Relaxed structures from a DFT study of these cases:
- perovskite BaTiO3 with 4 Sn for Ti in 8 formula units; one quasi-random cell, stress-free
- perovskite BaSnO3; stress-free

They can include metastable forms, forms that only their symmetry keeps from distorting, and reference structures, such as a clean host or a free molecule. Many lattices were held, and may come from another functional. Learned potentials proposed many of the starting structures, and made any amorphous part.

A crystal, started in the perovskite structure (Ba2SnTiO6), relaxed in PBEsol with the lattice free:
{"group": "Cc", "cell": {"a": 11.483, "b": 11.482, "c": 8.109, "beta": 90.07}, "sites": [["Ba", "4a", 0.0015, 0.0002, 0.0013], ["Ba", "4a", 0.2477, 0.2463, 0.0015], ["Ba", "4a", 0.2482, 0.2472, 0.4998], ["Ba", "4a", 0.4951, 0.0004, 0.5001], ["O", "4a", 0.0009, 0.2488, 0.4918], ["O", "4a", 0.001, 0.2486, 0.0056], ["O", "4a", 0.1218, 0.3695, 0.2494], ["O", "4a", 0.1247, 0.3748, 0.7491], ["O", "4a", 0.1303, 0.1192, 0.2476], ["O", "4a", 0.1306, 0.1225, 0.7465], ["O", "4a", 0.2498, 0.5, 0.9996], ["O", "4a", 0.2517, 0.0001, 0.4911], ["O", "4a", 0.3726, 0.1195, 0.2462], ["O", "4a", 0.3754, 0.3744, 0.2493], ["O", "4a", 0.3783, 0.129, 0.7474], ["O", "4a", 0.38, 0.3725, 0.7493], ["Sn", "4a", 0.2495, 0.4995, 0.2498], ["Sn", "4a", 0.4999, 0.2497, 0.249], ["Ti", "4a", 0.2432, 0.0061, 0.2612], ["Ti", "4a", 0.4916, 0.2431, 0.7497]]}

A crystal, started in the perovskite structure (Ba2SnTiO6), relaxed in r2SCAN+rVV10 with the lattice free:
{"group": "Cc", "cell": {"a": 11.501, "b": 11.5, "c": 8.121, "beta": 90.07}, "sites": [["Ba", "4a", 0.0013, 0.0001, 0.001], ["Ba", "4a", 0.2479, 0.2467, 0.0012], ["Ba", "4a", 0.2483, 0.2476, 0.4997], ["Ba", "4a", 0.4956, 0.0003, 0.5], ["O", "4a", 0.0007, 0.2489, 0.4924], ["O", "4a", 0.0008, 0.2487, 0.0051], ["O", "4a", 0.122, 0.3699, 0.2495], ["O", "4a", 0.1247, 0.3749, 0.7492], ["O", "4a", 0.1301, 0.1227, 0.7468], ["O", "4a", 0.1304, 0.1191, 0.2478], ["O", "4a", 0.2497, 0.5, 0.9996], ["O", "4a", 0.2516, 0.0001, 0.4907], ["O", "4a", 0.3728, 0.12, 0.2465], ["O", "4a", 0.3753, 0.3744, 0.2493], ["O", "4a", 0.3787, 0.1293, 0.7476], ["O", "4a", 0.3795, 0.3727, 0.7494], ["Sn", "4a", 0.2495, 0.4996, 0.2497], ["Sn", "4a", 0.4999, 0.2498, 0.249], ["Ti", "4a", 0.2432, 0.0062, 0.2612], ["Ti", "4a", 0.4917, 0.2431, 0.7497]]}

A crystal, started in the perovskite structure (Ba2SnTiO6), relaxed in LDA with the lattice free:
{"group": "Cc", "cell": {"a": 11.375, "b": 11.374, "c": 8.033, "beta": 90.05}, "sites": [["Ba", "4a", 0.0019, 0.0002, 0.0009], ["Ba", "4a", 0.248, 0.2462, 0.0011], ["Ba", "4a", 0.2484, 0.2469, 0.4997], ["Ba", "4a", 0.495, 0.0003, 0.5], ["O", "4a", 0.0008, 0.2489, 0.4918], ["O", "4a", 0.0008, 0.2488, 0.0057], ["O", "4a", 0.1217, 0.3696, 0.2494], ["O", "4a", 0.1247, 0.3748, 0.7491], ["O", "4a", 0.1295, 0.12, 0.2478], ["O", "4a", 0.1304, 0.1222, 0.7469], ["O", "4a", 0.2498, 0.5, 0.9996], ["O", "4a", 0.2514, 0, 0.4927], ["O", "4a", 0.3723, 0.1197, 0.2467], ["O", "4a", 0.3754, 0.3744, 0.2493], ["O", "4a", 0.3776, 0.1281, 0.7477], ["O", "4a", 0.3798, 0.3723, 0.7493], ["Sn", "4a", 0.2496, 0.4996, 0.2497], ["Sn", "4a", 0.5, 0.2498, 0.249], ["Ti", "4a", 0.244, 0.0054, 0.2594], ["Ti", "4a", 0.4926, 0.2438, 0.7495]]}
